Relaxed structures from a DFT study of these cases:
- HfCl4 adsorbed on a full inhibitor layer of butanethiol (bound by BuSH + OH* → C4H9S* + H2O; 2.7 per nm²) on amorphous TiO2 with 4.1 OH per nm²
- the reaction O-H* + HfCl4 → O-HfCl3* + HCl at a full inhibitor layer of butanethiol (bound by BuSH + OH* → C4H9S* + H2O; 2.7 per nm²) on amorphous TiO2 with 4.1 OH per nm²
- the reaction [C4H9S]* + HfCl4 → Cl* + [C4H9S]HfCl3 at a full inhibitor layer of butanethiol (bound by BuSH + OH* → C4H9S* + H2O; 2.7 per nm²) on amorphous TiO2 with 4.1 OH per nm²
- HfCl4 adsorbed on a full inhibitor layer of butanethiol (bound by BuSH + OH* → C4H9S* + H2O; 2.7 per nm²), less one molecule per cell, on amorphous TiO2 with 4.1 OH per nm²
- the reaction [C4H9S]* + HfCl4 → Cl* + [C4H9S]HfCl3* at a full inhibitor layer of butanethiol (bound by BuSH + OH* → C4H9S* + H2O; 2.7 per nm²), less one molecule per cell, on amorphous TiO2 with 4.1 OH per nm²
- the reaction O-H* + HfCl4 → O-HfCl3* + HCl at a full inhibitor layer of butanethiol (bound by BuSH + OH* → C4H9S* + H2O; 2.7 per nm²), less one molecule per cell, on amorphous TiO2 with 4.1 OH per nm²

They can include metastable forms and reference structures, such as a clean host or a free molecule. Learned potentials proposed many of the starting structures, and made any amorphous part.

A slab (C16Cl4H38HfO71S4Ti36), relaxed in r2SCAN+rVV10 with the first 47 atoms held:
170
Lattice="13 0 0 -6.5 11.2583 0 0 0 30" pbc="T T F"
O 7.145 3.862 6
O -3.152 5.491 6.403
O 4.19 3.112 6.476
O 3.922 0.177 6.751
Ti 8.773 4.061 6.781
O -2.293 8.465 6.923
O 9.6 2.466 7.042
Ti 5.65 3.967 7.07
Ti -2.344 6.75 7.475
Ti 3.905 1.723 7.724
O 5.365 5.664 7.66
Ti -2.189 10.043 7.885
O -0.652 6.258 7.987
Ti 9.406 1.253 8.396
O 8.118 4.448 8.43
O 4.618 8.38 8.356
O 4.009 11.092 8.418
O 5.609 2.754 8.466
O 7.615 0.843 8.588
O 2.293 1.978 8.579
O -0.467 9.516 8.633
O -3.709 9.711 8.83
Ti 5.281 6.845 9.042
O 4.681 0.531 9.054
O -3.212 6.684 9.059
O 7.301 7.459 9.077
O 1.489 4.777 9.332
O 6.505 10.214 9.357
Ti 4.756 9.804 9.48
Ti 6.247 1.338 9.596
Ti 8.244 5.801 9.605
Ti 0.101 5.889 9.558
Ti -5.105 9.102 9.731
O 9.809 2.031 9.945
O 3.756 6.204 9.909
Ti 1.299 1.832 10.098
Ti 0.307 9.35 10.187
O 2.165 9.78 10.227
O -0.526 1.768 10.281
O 6.402 5.481 10.282
O 0.693 7.411 10.531
Ti 2.87 4.807 10.566
O -1.097 5.112 10.661
O 4.293 3.589 10.766
O 5.373 8.192 10.752
O -0.17 11.157 10.923
O 1.778 0.325 10.963
O 6.79 2.58 11.096
Ti 10.991 1.415 11.196
O 8.911 5.056 11.163
O 1.803 3.084 11.336
O -1.351 8.972 11.322
O 4.391 10.724 11.257
Ti 5.793 4.265 11.449
O -4.394 8.739 11.423
Ti -2.445 4.958 11.842
Ti 2.689 10.124 11.952
O 10.694 3.056 12.141
O 1.932 5.527 12.095
O 8.831 0.727 12.187
O 4.63 5.619 12.29
Ti 1.522 7.305 12.279
O 3.125 8.155 12.306
Ti -2.858 8.574 12.317
Ti 5.082 7.527 12.379
O 0.95 9.348 12.447
O -2.413 6.77 12.535
Ti 2.186 0.088 12.732
Ti 7.505 1.842 12.676
Ti -0.715 10.382 12.668
O -2.668 10.549 12.788
O 6.796 6.98 12.968
O 11.977 1.185 13.078
Ti 1.845 3.387 13.213
O 6.182 3.948 13.353
O 6.316 0.715 13.46
O 5.521 9.01 13.457
O 2.226 1.65 13.589
O -5.525 10.365 13.633
O -2.191 4.759 13.8
Ti -1.483 2.992 13.853
O 0.509 6.922 13.88
O 0.241 3.639 13.961
O -3.747 8.194 14.048
Ti 7.315 8.338 14.03
O 3.564 10.479 14.048
Ti 5.466 10.827 13.959
O 8.277 2.732 14.107
Ti 4.66 5.054 14.118
H 0.485 5.987 14.144
O -1.036 9.152 14.117
O 3.141 4.108 14.24
Ti -2.93 6.448 14.41
O 4.236 6.813 14.456
H 7.296 0.415 14.834
O 8.521 5.637 14.857
Ti 7.355 4.299 15.011
H 5.39 2.404 15.24
H 4.069 0.335 15.268
O 10.673 2.293 15.266
Ti -0.177 8.217 15.369
O 8.025 0.437 15.489
O 1.407 9.07 15.479
O 5.829 5.145 15.586
O -1.731 6.851 15.685
O 6.749 7.905 15.657
Ti 2.868 10.09 15.715
Ti 8.976 2.044 15.871
H 5.619 0.091 16.038
H 1.428 1.097 15.976
H -0.007 2.13 15.96
C 4.662 0.609 16.147
Ti 5.026 7.339 16.061
C 4.894 2.106 16.17
H 3.957 2.663 16.225
S 5.943 11.029 16.191
O 4.033 8.83 16.342
C 0.458 1.276 16.448
O 7.987 3.382 16.499
H -3.125 9.468 16.461
Cl 0.851 6.445 16.941
H 5.517 2.412 17.013
C 3.981 0.078 17.391
C -2.648 9.828 17.377
H 2.974 0.495 17.478
H 1.074 3.623 17.537
S -0.996 9.031 17.542
Cl -1.768 4.095 17.552
S 9.692 0.453 17.658
Hf -1.558 6.437 17.817
H 7.281 0.193 17.91
C 0.587 1.568 17.936
H 2.471 2.619 17.854
S 4.559 6.113 17.947
Cl -3.862 6.856 18.087
C 1.442 2.811 18.171
H -3.229 9.465 18.223
H 4.525 0.397 18.288
H -0.41 1.72 18.357
H 1.016 0.703 18.454
H 6.33 8.3 18.495
C 8.107 0.393 18.599
H 3.278 8.046 18.608
H 5.286 9.666 18.855
H 7.971 1.392 19.022
C 3.838 7.288 19.157
H 1.715 9.603 19.239
C 5.852 8.849 19.316
C 1.428 3.254 19.626
H 3.126 6.702 19.742
H -5.369 10.043 19.672
C 1.678 10.599 19.694
H 2.057 4.135 19.77
H 0.416 3.513 19.944
Cl -0.826 6.495 20.052
C 4.896 7.92 20.05
H -0.432 10.493 20.085
C 6.938 9.406 20.226
H 1.798 2.464 20.284
H 2.609 10.724 20.258
H 5.463 7.13 20.554
C 0.49 10.676 20.647
H 7.522 8.599 20.674
H 4.375 8.482 20.837
H 6.512 10.004 21.035
H 6.917 0.432 21.054
H 0.688 8.651 21.386
C 0.613 9.666 21.779
H -0.254 9.7 22.44
H 1.503 9.863 22.382

A slab (C16Cl4H38HfO71S4Ti36), relaxed in r2SCAN+rVV10 with the first 47 atoms held:
170
Lattice="13 0 0 -6.5 11.2583 0 0 0 30" pbc="T T F"
O 7.145 3.862 6
O -3.152 5.491 6.403
O 4.19 3.112 6.476
O 3.922 0.177 6.751
Ti 8.773 4.061 6.781
O -2.293 8.465 6.923
O 9.6 2.466 7.042
Ti 5.65 3.967 7.07
Ti -2.344 6.75 7.475
Ti 3.905 1.723 7.724
O 5.365 5.664 7.66
Ti -2.189 10.043 7.885
O -0.652 6.258 7.987
Ti 9.406 1.253 8.396
O 8.118 4.448 8.43
O 4.618 8.38 8.356
O 4.009 11.092 8.418
O 5.609 2.754 8.466
O 7.615 0.843 8.588
O 2.293 1.978 8.579
O -0.467 9.516 8.633
O -3.709 9.711 8.83
Ti 5.281 6.845 9.042
O 4.681 0.531 9.054
O -3.212 6.684 9.059
O 7.301 7.459 9.077
O 1.489 4.777 9.332
O 6.505 10.214 9.357
Ti 4.756 9.804 9.48
Ti 6.247 1.338 9.596
Ti 8.244 5.801 9.605
Ti 0.101 5.889 9.558
Ti -5.105 9.102 9.731
O 9.809 2.031 9.945
O 3.756 6.204 9.909
Ti 1.299 1.832 10.098
Ti 0.307 9.35 10.187
O 2.165 9.78 10.227
O -0.526 1.768 10.281
O 6.402 5.481 10.282
O 0.693 7.411 10.531
Ti 2.87 4.807 10.566
O -1.097 5.112 10.661
O 4.293 3.589 10.766
O 5.373 8.192 10.752
O -0.17 11.157 10.923
O 1.778 0.325 10.963
O 6.785 2.568 11.096
Ti 10.991 1.431 11.205
O 8.906 5.051 11.161
O 1.806 3.086 11.332
O -1.375 8.983 11.281
O 4.387 10.736 11.266
Ti 5.8 4.257 11.444
O -4.378 8.772 11.424
Ti -2.45 4.964 11.842
Ti 2.68 10.129 11.954
O 1.943 5.522 12.098
O 8.793 0.727 12.186
O 10.685 3.066 12.152
O 4.645 5.594 12.308
Ti 1.517 7.298 12.282
O 3.116 8.153 12.32
Ti -2.837 8.591 12.33
Ti 5.073 7.506 12.37
O 0.933 9.351 12.426
O -2.44 6.777 12.533
Ti -0.722 10.413 12.635
Ti 2.164 0.074 12.726
Ti 7.484 1.853 12.703
O -2.668 10.594 12.777
O 6.79 6.974 12.96
O 11.942 1.203 13.107
Ti 1.841 3.387 13.206
O 6.225 3.905 13.343
O 6.303 0.714 13.492
O 5.478 8.978 13.469
O 2.161 1.641 13.573
O -5.564 10.348 13.615
O -2.208 4.776 13.802
Ti -1.491 3.015 13.881
O 0.232 3.683 13.944
O 0.494 6.877 13.862
Ti 5.452 10.808 13.931
Ti 7.285 8.324 14.041
O -1.12 9.087 13.988
O 3.541 10.497 14.028
O 8.323 2.699 14.128
Ti 4.677 5.002 14.139
H 0.392 5.934 14.075
O -3.786 8.193 14.052
O 3.176 4.032 14.242
Ti -2.962 6.462 14.413
O 4.236 6.75 14.499
H 7.264 0.421 14.9
O 8.502 5.638 14.89
Ti 7.374 4.26 15.015
Ti -0.211 8.247 15.277
O 1.397 9.077 15.284
O 10.719 2.401 15.363
O 8.002 0.434 15.545
H 0.298 1.882 15.466
O 5.813 4.982 15.616
O -1.745 6.9 15.663
O 6.698 7.869 15.658
Ti 2.815 10.097 15.67
H -2.492 10.628 15.716
Ti 9.006 2.037 15.902
H 1.533 0.78 16.035
Ti 4.965 7.373 16.087
C 0.531 1.163 16.249
S 5.906 10.983 16.162
H 4.395 1.939 16.304
O 3.962 8.842 16.351
O 7.983 3.341 16.52
C -2.57 10.368 16.775
H 5.776 1.012 16.857
H 0.86 3.833 16.936
H -3.44 9.728 16.921
Cl 0.749 6.738 17.096
C 4.832 1.459 17.191
H 2.308 2.892 17.224
S -1.078 9.382 17.227
C 0.461 1.834 17.609
C 1.308 3.105 17.621
C 3.899 0.347 17.663
S 9.737 0.44 17.656
H 2.873 0.723 17.71
Cl -2.047 4.471 17.743
H -0.577 2.082 17.845
Hf -1.707 6.807 17.828
H 5.764 3.283 17.932
H 7.329 0.39 18.001
S 4.577 6.148 17.985
Cl -3.97 7.432 17.969
C 5.103 2.489 18.277
H 0.8 1.136 18.383
H 6.289 8.448 18.41
H 4.178 2.958 18.617
H 4.152 0.056 18.688
C 8.197 0.397 18.662
H 3.277 8.052 18.703
H 5.181 9.746 18.826
C 1.421 3.709 19.012
H 2.035 4.612 18.995
H 1.574 9.538 18.963
H 5.569 2.012 19.144
H 8.197 1.331 19.226
C 3.891 7.318 19.224
C 5.827 8.973 19.256
H 0.437 3.976 19.404
H -5.457 10.281 19.483
C 1.672 10.44 19.578
H 1.879 3.001 19.71
H 3.235 6.712 19.854
C 4.978 7.992 20.05
H -0.426 10.585 20.035
Cl -1.023 7.052 20.063
C 6.927 9.613 20.09
H 2.625 10.361 20.112
H 5.617 7.228 20.506
H 7.589 8.854 20.513
C 0.519 10.492 20.581
H 4.485 8.522 20.876
H 6.511 10.198 20.915
H 0.472 9.526 21.09
H 7.099 1.341 21.161
C 7.145 0.348 21.613
H 8.092 0.275 22.154
H 6.339 0.29 22.345

A slab (C16Cl4H38HfO71S4Ti36), relaxed in r2SCAN+rVV10 with the first 47 atoms held:
170
Lattice="13 0 0 -6.5 11.2583 0 0 0 30" pbc="T T F"
O 7.145 3.862 6
O -3.152 5.491 6.403
O 4.19 3.112 6.476
O 3.922 0.177 6.751
Ti 8.773 4.061 6.781
O -2.293 8.465 6.923
O 9.6 2.466 7.042
Ti 5.65 3.967 7.07
Ti -2.344 6.75 7.475
Ti 3.905 1.723 7.724
O 5.365 5.664 7.66
Ti -2.189 10.043 7.885
O -0.652 6.258 7.987
Ti 9.406 1.253 8.396
O 8.118 4.448 8.43
O 4.618 8.38 8.356
O 4.009 11.092 8.418
O 5.609 2.754 8.466
O 7.615 0.843 8.588
O 2.293 1.978 8.579
O -0.467 9.516 8.633
O -3.709 9.711 8.83
Ti 5.281 6.845 9.042
O 4.681 0.531 9.054
O -3.212 6.684 9.059
O 7.301 7.459 9.077
O 1.489 4.777 9.332
O 6.505 10.214 9.357
Ti 4.756 9.804 9.48
Ti 6.247 1.338 9.596
Ti 8.244 5.801 9.605
Ti 0.101 5.889 9.558
Ti -5.105 9.102 9.731
O 9.809 2.031 9.945
O 3.756 6.204 9.909
Ti 1.299 1.832 10.098
Ti 0.307 9.35 10.187
O 2.165 9.78 10.227
O -0.526 1.768 10.281
O 6.402 5.481 10.282
O 0.693 7.411 10.531
Ti 2.87 4.807 10.566
O -1.097 5.112 10.661
O 4.293 3.589 10.766
O 5.373 8.192 10.752
O -0.17 11.157 10.923
O 1.778 0.325 10.963
O 6.793 2.584 11.09
Ti 10.989 1.407 11.193
O 8.92 5.046 11.159
O 1.789 3.075 11.347
O -1.36 8.973 11.316
O 4.394 10.73 11.25
Ti 5.79 4.267 11.447
O -4.409 8.722 11.424
Ti -2.435 4.944 11.838
Ti 2.689 10.086 11.955
O 1.956 5.473 12.107
O 8.843 0.719 12.198
O 10.717 3.049 12.157
O 4.643 5.633 12.301
Ti 1.492 7.268 12.326
Ti -2.861 8.576 12.294
Ti 5.063 7.555 12.386
O 3.127 8.173 12.357
O 0.946 9.407 12.42
O -2.418 6.763 12.524
Ti -0.719 10.432 12.637
Ti 2.188 0.115 12.74
Ti 7.52 1.832 12.658
O -2.678 10.545 12.79
O 6.792 6.981 12.987
O 11.984 1.182 13.105
Ti 1.838 3.434 13.222
O 6.184 3.954 13.365
O 6.293 0.754 13.454
O 5.542 9.029 13.466
O 2.228 1.683 13.581
O -5.503 10.371 13.643
O -2.151 4.764 13.804
O 0.504 7.032 13.785
Ti -1.472 2.978 13.879
O -3.719 8.177 14.041
Ti 7.337 8.345 14.014
Ti 5.488 10.846 14.004
O 8.297 2.74 14.077
O 0.262 3.595 14.09
Ti 4.664 5.069 14.119
O -0.977 9.252 14.127
O 3.589 10.483 14.094
O 3.166 4.091 14.265
Ti -2.897 6.435 14.389
O 4.24 6.818 14.487
H 7.239 0.357 14.857
O 8.579 5.633 14.904
Ti 7.364 4.309 14.975
Ti -0.083 8.155 15.164
O 10.636 2.335 15.288
O 8 0.382 15.474
H 4.639 1.056 15.512
H 0.61 5.027 15.535
O 5.864 5.172 15.579
O 1.492 8.947 15.584
H -2.565 9.839 15.599
O -1.688 6.882 15.7
O 6.796 7.932 15.661
Ti 2.901 10.053 15.746
Ti 8.919 2.008 15.83
Ti 5.083 7.337 16.065
H 1.062 1.645 16.177
S 5.977 11.079 16.233
O 4.106 8.826 16.37
O 7.883 3.314 16.458
Cl 1.04 5.751 16.536
C 4.707 1.048 16.607
H -0.573 2.21 16.589
C -2.615 9.882 16.684
C 0.169 1.436 16.771
H 3.546 2.873 16.782
H 2.695 0.349 16.855
H 5.719 0.713 16.85
H 5.281 3.134 16.89
H -3.441 9.258 17.022
C 3.704 0.05 17.164
C 4.479 2.448 17.157
S -1.031 9.166 17.36
S 9.706 0.458 17.645
Cl -2.116 4.359 17.584
Hf -1.742 6.7 17.777
H 7.32 0.108 17.939
S 4.605 6.148 17.982
H 4.425 2.437 18.25
H 1.906 2.958 18.213
H 3.715 0.083 18.26
C 0.477 1.344 18.259
H 1.187 0.532 18.44
H 3.236 8.048 18.549
C 8.137 0.386 18.608
Cl -3.843 7.223 18.6
H 0.291 3.445 18.686
H 6.301 8.363 18.71
H -0.44 1.082 18.797
C 1.038 2.655 18.804
H 5.196 9.704 18.945
H 7.954 1.397 18.979
C 3.769 7.301 19.138
H 1.861 9.641 19.352
C 5.732 8.907 19.473
Cl -0.208 6.652 19.558
H 3.031 6.696 19.668
C 1.748 10.653 19.755
H -5.547 10.123 20.009
C 4.73 7.959 20.118
H -0.366 10.455 20.075
C 1.435 2.532 20.269
H 2.651 10.863 20.339
H 2.21 1.772 20.403
C 6.697 9.5 20.49
H 1.822 3.478 20.652
H 5.265 7.182 20.674
C 0.523 10.7 20.664
H 0.58 2.245 20.884
H 4.128 8.51 20.852
H 6.886 0.465 21.031
H 7.22 8.711 21.035
H 6.172 10.119 21.222
H 0.779 8.713 21.486
C 0.651 9.739 21.837
H -0.237 9.764 22.471
H 1.514 9.992 22.458

A slab (C16Cl3H37HfO71S4Ti36), relaxed in r2SCAN+rVV10 with the first 47 atoms held:
168
Lattice="13 0 0 -6.5 11.2583 0 0 0 30" pbc="T T F"
O 7.145 3.862 6
O -3.152 5.491 6.403
O 4.19 3.112 6.476
O 3.922 0.177 6.751
Ti 8.773 4.061 6.781
O -2.293 8.465 6.923
O 9.6 2.466 7.042
Ti 5.65 3.967 7.07
Ti -2.344 6.75 7.475
Ti 3.905 1.723 7.724
O 5.365 5.664 7.66
Ti -2.189 10.043 7.885
O -0.652 6.258 7.987
Ti 9.406 1.253 8.396
O 8.118 4.448 8.43
O 4.618 8.38 8.356
O 4.009 11.092 8.418
O 5.609 2.754 8.466
O 7.615 0.843 8.588
O 2.293 1.978 8.579
O -0.467 9.516 8.633
O -3.709 9.711 8.83
Ti 5.281 6.845 9.042
O 4.681 0.531 9.054
O -3.212 6.684 9.059
O 7.301 7.459 9.077
O 1.489 4.777 9.332
O 6.505 10.214 9.357
Ti 4.756 9.804 9.48
Ti 6.247 1.338 9.596
Ti 8.244 5.801 9.605
Ti 0.101 5.889 9.558
Ti -5.105 9.102 9.731
O 9.809 2.031 9.945
O 3.756 6.204 9.909
Ti 1.299 1.832 10.098
Ti 0.307 9.35 10.187
O 2.165 9.78 10.227
O -0.526 1.768 10.281
O 6.402 5.481 10.282
O 0.693 7.411 10.531
Ti 2.87 4.807 10.566
O -1.097 5.112 10.661
O 4.293 3.589 10.766
O 5.373 8.192 10.752
O -0.17 11.157 10.923
O 1.778 0.325 10.963
O 6.792 2.584 11.094
Ti 10.988 1.402 11.191
O 8.917 5.051 11.161
O 4.39 10.724 11.245
O 1.796 3.076 11.34
O -1.359 8.972 11.31
Ti 5.788 4.269 11.449
O -4.406 8.722 11.428
Ti -2.436 4.941 11.835
Ti 2.689 10.083 11.955
O 10.705 3.046 12.148
O 1.95 5.473 12.106
O 8.843 0.715 12.201
O 4.638 5.633 12.301
Ti 1.492 7.264 12.339
Ti -2.854 8.579 12.293
Ti 5.066 7.553 12.386
O 3.123 8.168 12.357
O 0.941 9.41 12.426
O -2.407 6.761 12.528
Ti -0.721 10.45 12.628
Ti 2.191 0.123 12.739
Ti 7.529 1.838 12.662
O -2.674 10.552 12.776
O 6.796 6.978 12.984
O 11.952 1.164 13.098
Ti 1.836 3.444 13.218
O 6.187 3.963 13.369
O 6.299 0.762 13.455
O 5.549 9.027 13.458
O 2.254 1.69 13.568
O -5.499 10.375 13.65
O -2.161 4.76 13.8
O 0.554 7.03 13.838
Ti -1.488 2.966 13.872
O 0.239 3.526 14.017
O -3.704 8.172 14.045
Ti 7.349 8.348 13.999
Ti 5.492 10.84 14.006
O 8.305 2.751 14.077
Ti 4.663 5.072 14.123
O -1.005 9.265 14.117
O 3.594 10.474 14.097
O 3.167 4.103 14.267
Ti -2.878 6.426 14.388
O 4.252 6.825 14.495
H 7.255 0.362 14.856
O 8.593 5.649 14.917
Ti 7.367 4.323 14.975
Ti -0.079 8.201 15.145
O 10.635 2.345 15.31
H 4.411 0.798 15.395
O 8.011 0.39 15.478
O 5.868 5.177 15.585
O 1.502 8.964 15.595
O -1.63 6.869 15.699
O 6.816 7.949 15.652
Ti 8.921 2.021 15.839
H -2.782 9.539 15.778
Ti 2.916 10.059 15.755
Ti 5.106 7.35 16.067
H 1.08 1.642 16.168
S 5.972 11.099 16.235
O 4.126 8.837 16.38
C 4.563 0.87 16.478
O 7.873 3.326 16.455
H -0.55 2.238 16.551
H 3.418 2.71 16.613
H 5.157 2.963 16.557
H 5.595 0.553 16.663
C 0.177 1.455 16.756
C -2.677 9.707 16.849
H 2.585 0.153 16.92
C 4.378 2.306 16.941
C -2.881 11.172 17.191
S -0.977 9.163 17.344
H -3.408 9.09 17.377
Cl -2.233 4.421 17.615
S 9.705 0.472 17.659
Hf -1.469 6.666 17.721
H 7.287 0.393 17.933
H 4.419 2.377 18.032
S 4.729 6.205 18.032
H 1.863 3.032 18.146
Cl 0.813 6.363 18.075
C 0.469 1.388 18.248
H 3.7 0.054 18.276
H 1.175 0.58 18.454
C 8.136 0.385 18.619
H 0.256 3.481 18.67
H 3.571 8.213 18.704
H 6.72 8.262 18.652
H -0.453 1.138 18.782
C 1.024 2.71 18.769
H 5.674 9.658 18.842
H 1.526 9.515 18.87
H 8.105 1.301 19.215
C 4.094 7.425 19.247
C 6.199 8.873 19.398
Cl -2.888 7.26 19.494
C 1.594 10.408 19.503
H 3.361 6.882 19.847
H -5.006 10.034 19.807
H -0.51 10.597 19.892
C 5.185 8.008 20.134
H 2.529 10.322 20.067
C 1.476 2.605 20.218
H 2.28 1.871 20.324
C 7.217 9.491 20.348
C 0.41 10.439 20.463
H 1.847 3.562 20.587
H 0.162 8.294 20.604
H 5.703 7.197 20.657
H 0.655 2.288 20.866
H 4.69 8.611 20.906
H 7.714 8.72 20.942
H 6.739 10.19 21.039
H 7.015 0.038 21.136
C 0.296 9.151 21.267
H 1.198 8.976 21.858
H -0.555 9.179 21.948

A slab (C16H38O71S4Ti36), relaxed in r2SCAN+rVV10 with the first 47 atoms held:
165
Lattice="13 0 0 -6.5 11.2583 0 0 0 30" pbc="T T F"
O 7.145 3.862 6
O -3.152 5.491 6.403
O 4.19 3.112 6.476
O 3.922 0.177 6.751
Ti 8.773 4.061 6.781
O -2.293 8.465 6.923
O 9.6 2.466 7.042
Ti 5.65 3.967 7.07
Ti -2.344 6.75 7.475
Ti 3.905 1.723 7.724
O 5.365 5.664 7.66
Ti -2.189 10.043 7.885
O -0.652 6.258 7.987
Ti 9.406 1.253 8.396
O 8.118 4.448 8.43
O 4.618 8.38 8.356
O 4.009 11.092 8.418
O 5.609 2.754 8.466
O 7.615 0.843 8.588
O 2.293 1.978 8.579
O -0.467 9.516 8.633
O -3.709 9.711 8.83
Ti 5.281 6.845 9.042
O 4.681 0.531 9.054
O -3.212 6.684 9.059
O 7.301 7.459 9.077
O 1.489 4.777 9.332
O 6.505 10.214 9.357
Ti 4.756 9.804 9.48
Ti 6.247 1.338 9.596
Ti 8.244 5.801 9.605
Ti 0.101 5.889 9.558
Ti -5.105 9.102 9.731
O 9.809 2.031 9.945
O 3.756 6.204 9.909
Ti 1.299 1.832 10.098
Ti 0.307 9.35 10.187
O 2.165 9.78 10.227
O -0.526 1.768 10.281
O 6.402 5.481 10.282
O 0.693 7.411 10.531
Ti 2.87 4.807 10.566
O -1.097 5.112 10.661
O 4.293 3.589 10.766
O 5.373 8.192 10.752
O -0.17 11.157 10.923
O 1.778 0.325 10.963
O 6.789 2.577 11.095
Ti 10.989 1.416 11.2
O 8.91 5.055 11.162
O 1.808 3.08 11.342
O -1.356 8.976 11.309
O 4.39 10.717 11.256
Ti 5.796 4.263 11.448
O -4.4 8.732 11.425
Ti -2.442 4.936 11.84
Ti 2.684 10.114 11.935
O 1.941 5.526 12.094
O 8.825 0.702 12.21
O 10.689 3.044 12.162
O 4.64 5.615 12.306
Ti 1.53 7.308 12.293
O 3.136 8.166 12.331
Ti -2.854 8.569 12.312
Ti 5.088 7.531 12.383
O 0.953 9.354 12.448
O -2.399 6.766 12.516
Ti 2.175 0.084 12.727
Ti 7.493 1.828 12.679
Ti -0.729 10.404 12.657
O -2.69 10.57 12.742
O 6.8 6.949 12.996
O 11.907 1.18 13.069
Ti 1.861 3.382 13.219
O 6.208 3.944 13.356
O 6.285 0.738 13.467
O 5.533 8.997 13.463
O 2.206 1.639 13.587
O -5.536 10.34 13.642
O -2.154 4.748 13.781
Ti -1.469 2.958 13.896
O 0.588 6.944 13.91
O 0.253 3.616 13.964
H 0.332 6.016 14.034
O -3.739 8.181 14.047
Ti 7.329 8.311 14.037
Ti 5.519 10.834 13.977
O 8.301 2.707 14.097
Ti 4.692 5.044 14.13
O -1.084 9.24 14.081
O 3.632 10.517 14.189
O 3.189 4.069 14.251
Ti -2.853 6.439 14.402
O 4.245 6.808 14.48
H 7.214 0.355 14.903
Ti 7.408 4.306 14.997
O 8.599 5.625 14.966
O 10.65 2.449 15.381
Ti -0.308 8.274 15.369
O 7.982 0.374 15.509
H 4.212 2.019 15.489
O -1.566 6.858 15.527
H 4.243 0.256 15.626
O 5.887 5.133 15.583
O 1.415 8.927 15.602
H -4.546 10.948 15.64
O 6.757 7.937 15.689
Ti 8.945 2 15.846
Ti 2.822 10.016 15.763
S 12.655 0.287 16.062
Ti 5.021 7.357 16.066
C 4.386 1.189 16.178
H 1.815 2.145 16.296
H 0.033 4.595 16.328
O 4.071 8.834 16.414
C 1.414 0.048 16.515
H 5.434 1.21 16.492
O 7.956 3.321 16.493
H -3.243 8.621 16.667
H 1.692 6.502 16.772
C 1.977 1.362 17.043
H -5.063 10.525 17.276
C 3.467 1.293 17.389
C -0.001 4.406 17.404
S -1.001 9.174 17.396
H -0.217 3.345 17.543
H 8.268 6.708 17.503
S 9.735 0.417 17.643
C -2.746 8.67 17.639
H 2.136 4.231 17.663
H -0.842 4.974 17.807
C 1.601 6.302 17.849
H 0.895 11.047 17.827
H 1.409 1.653 17.931
H 3.719 2.199 17.95
S 4.386 6.048 17.873
H -2.293 6.597 17.881
H 3.65 0.453 18.068
C 1.307 4.823 18.063
H 0.753 6.898 18.212
H -3.204 9.488 18.198
C -2.882 7.357 18.396
C 8.15 0.13 18.539
C 2.857 6.812 18.544
C 8.666 6.886 18.508
H 2.946 7.895 18.453
H 7.497 2.178 18.57
H 7.603 8.779 18.691
H 8.66 5.916 19.015
H 1.266 4.618 19.139
H 1.85 10.566 19.231
H 5.632 0.635 19.282
C 7.651 1.36 19.279
C 7.752 7.853 19.251
H 6.767 7.414 19.41
H -2.447 7.477 19.395
H 2.834 6.557 19.607
H 5.537 3.084 19.835
C 6.335 1.074 19.998
H 8.408 1.702 19.992
H 8.168 8.118 20.228
C 5.731 2.334 20.605
H 6.494 0.317 20.773
H 4.788 2.119 21.11
H 6.408 2.781 21.338
